Relaxed structures: Zr(0001) on Sr-ended SrZrO3(010) (orthorhombic perovskite structure)

The metal film is strained to fit the substrate, and the learned potential PET-MAD placed it. DFT then relaxed the substrate's upper half and the film's two nearest planes, with the rest of the film rigid.

The strained film alone (60 Zr atoms), relaxed in r2SCAN+rVV10:
60
Lattice="11.5522 0 0 0 11.6486 0 0 0 27.9997" pbc="T T F"
Zr 4.126 0.427 14.721
Zr 1.05 1.218 14.704
Zr 9.556 1.969 14.741
Zr 6.439 2.764 14.706
Zr 3.379 3.548 14.714
Zr 0.279 4.298 14.728
Zr 8.76 5.116 14.699
Zr 5.678 5.846 14.725
Zr 2.603 6.657 14.677
Zr 11.08 7.399 14.736
Zr 7.996 8.199 14.722
Zr 4.897 8.979 14.739
Zr 1.835 9.737 14.721
Zr 10.274 10.517 14.715
Zr 7.224 11.319 14.716
Zr 5.877 1.034 17.142
Zr 2.791 1.829 17.135
Zr 8.184 3.383 17.133
Zr 2.028 4.942 17.134
Zr 7.414 6.479 17.145
Zr 4.325 7.244 17.145
Zr 1.267 8.022 17.149
Zr 6.656 9.593 17.144
Zr 0.473 11.134 17.128
Zr 8.945 0.252 17.154
Zr 11.279 2.587 17.158
Zr 5.103 4.133 17.156
Zr 10.479 5.686 17.151
Zr 9.736 8.803 17.155
Zr 3.56 10.366 17.157
Zr 4.172 0.353 19.811
Zr 1.091 1.13 19.811
Zr 9.563 1.907 19.811
Zr 6.482 2.683 19.811
Zr 3.401 3.46 19.811
Zr 0.321 4.236 19.811
Zr 8.792 5.013 19.811
Zr 5.712 5.79 19.811
Zr 2.631 6.566 19.811
Zr 11.103 7.343 19.811
Zr 8.022 8.119 19.811
Zr 4.942 8.896 19.811
Zr 1.861 9.672 19.811
Zr 10.333 10.449 19.811
Zr 7.252 11.226 19.811
Zr 9.049 0.095 22.38
Zr 5.969 0.871 22.38
Zr 2.888 1.648 22.38
Zr 11.36 2.424 22.38
Zr 8.279 3.201 22.38
Zr 5.198 3.977 22.38
Zr 2.118 4.754 22.38
Zr 10.589 5.531 22.38
Zr 7.509 6.307 22.38
Zr 4.428 7.084 22.38
Zr 1.348 7.86 22.38
Zr 9.819 8.637 22.38
Zr 6.739 9.414 22.38
Zr 3.658 10.19 22.38
Zr 0.578 10.967 22.38

The substrate's slab alone (48 O, 16 Sr and 16 Zr atoms), relaxed in r2SCAN+rVV10:
80
Lattice="11.5522 0 0 0 11.6486 0 0 0 27.9997" pbc="T T F"
O 1.592 1.309 5.5
O 7.368 1.309 5.5
O 1.296 4.221 5.501
O 7.072 4.221 5.501
O 1.592 7.133 5.5
O 7.368 7.133 5.5
O 1.296 10.045 5.501
O 7.072 10.045 5.501
Zr 0.062 0.031 5.811
Zr 5.838 0.031 5.811
Zr 2.826 2.943 5.811
Zr 8.602 2.943 5.811
Zr 0.062 5.855 5.811
Zr 5.838 5.855 5.811
Zr 2.826 8.767 5.811
Zr 8.602 8.767 5.811
O 4.432 1.547 6.087
O 10.209 1.547 6.087
O 4.231 4.459 6.086
O 10.007 4.459 6.086
O 4.432 7.371 6.087
O 10.209 7.371 6.087
O 4.231 10.283 6.086
O 10.007 10.283 6.086
Sr 2.927 0.181 7.75
Sr 8.703 0.181 7.75
O 2.453 2.802 7.75
O 8.229 2.802 7.75
Sr 5.737 3.093 7.75
Sr 11.513 3.093 7.75
O 0.435 5.714 7.75
O 6.211 5.714 7.75
Sr 2.927 6.005 7.75
Sr 8.703 6.005 7.75
O 2.453 8.626 7.75
O 8.229 8.626 7.75
Sr 5.737 8.917 7.75
Sr 11.513 8.917 7.75
O 0.435 11.539 7.75
O 6.211 11.539 7.75
O 4.609 1.727 9.578
O 10.385 1.727 9.578
O 4.06 4.639 9.578
O 9.836 4.639 9.578
O 4.609 7.551 9.578
O 10.385 7.551 9.578
O 4.06 10.463 9.578
O 9.836 10.463 9.578
Zr 2.871 2.882 9.86
Zr 8.647 2.882 9.86
Zr 0.02 5.793 9.86
Zr 5.796 5.793 9.86
Zr 2.871 8.706 9.86
Zr 8.647 8.706 9.86
Zr 0.02 11.617 9.86
Zr 5.796 11.617 9.86
O 1.74 1.152 10.101
O 7.516 1.152 10.101
O 1.153 4.065 10.102
O 6.929 4.065 10.102
O 1.74 6.976 10.101
O 7.516 6.976 10.101
O 1.153 9.889 10.102
O 6.929 9.889 10.102
Sr 5.655 2.667 11.697
Sr 11.431 2.667 11.697
Sr 3.012 5.579 11.698
Sr 8.788 5.579 11.698
Sr 5.655 8.491 11.697
Sr 11.431 8.491 11.697
Sr 3.012 11.403 11.698
Sr 8.788 11.403 11.698
O 5.417 0.157 11.855
O 11.193 0.157 11.855
O 3.253 3.07 11.855
O 9.029 3.07 11.855
O 5.417 5.981 11.855
O 11.193 5.981 11.855
O 3.253 8.894 11.855
O 9.029 8.894 11.855

The strained film alone (60 Zr atoms), relaxed in r2SCAN+rVV10:
60
Lattice="11.5522 0 0 0 11.6486 0 0 0 27.9997" pbc="T T F"
Zr 4.259 0.371 14.124
Zr 1.179 1.148 14.124
Zr 9.65 1.924 14.124
Zr 6.57 2.701 14.124
Zr 3.489 3.478 14.124
Zr 0.408 4.254 14.124
Zr 8.88 5.031 14.124
Zr 5.799 5.807 14.124
Zr 2.719 6.584 14.124
Zr 11.19 7.361 14.124
Zr 8.11 8.137 14.124
Zr 5.029 8.914 14.124
Zr 1.949 9.69 14.124
Zr 10.42 10.467 14.124
Zr 7.34 11.243 14.124
Zr 9.089 0.184 16.553
Zr 6.009 0.96 16.553
Zr 2.928 1.737 16.553
Zr 11.4 2.513 16.553
Zr 8.319 3.29 16.553
Zr 5.239 4.066 16.553
Zr 2.158 4.843 16.553
Zr 10.63 5.62 16.553
Zr 7.549 6.396 16.553
Zr 4.468 7.173 16.553
Zr 1.388 7.949 16.553
Zr 9.859 8.726 16.553
Zr 6.779 9.502 16.553
Zr 3.698 10.279 16.553
Zr 0.618 11.056 16.553
Zr 4.285 0.328 19.22
Zr 1.205 1.104 19.22
Zr 9.676 1.881 19.22
Zr 6.596 2.657 19.22
Zr 3.515 3.434 19.22
Zr 0.434 4.21 19.22
Zr 8.906 4.987 19.22
Zr 5.825 5.764 19.22
Zr 2.745 6.54 19.22
Zr 11.216 7.317 19.22
Zr 8.136 8.093 19.22
Zr 5.055 8.87 19.22
Zr 1.975 9.646 19.22
Zr 10.446 10.423 19.22
Zr 7.366 11.2 19.22
Zr 9.163 0.069 21.789
Zr 6.082 0.845 21.789
Zr 3.002 1.622 21.789
Zr 11.473 2.398 21.789
Zr 8.393 3.175 21.789
Zr 5.312 3.952 21.789
Zr 2.231 4.728 21.789
Zr 10.703 5.505 21.789
Zr 7.622 6.281 21.789
Zr 4.542 7.058 21.789
Zr 1.461 7.834 21.789
Zr 9.933 8.611 21.789
Zr 6.852 9.388 21.789
Zr 3.772 10.164 21.789
Zr 0.691 10.941 21.789
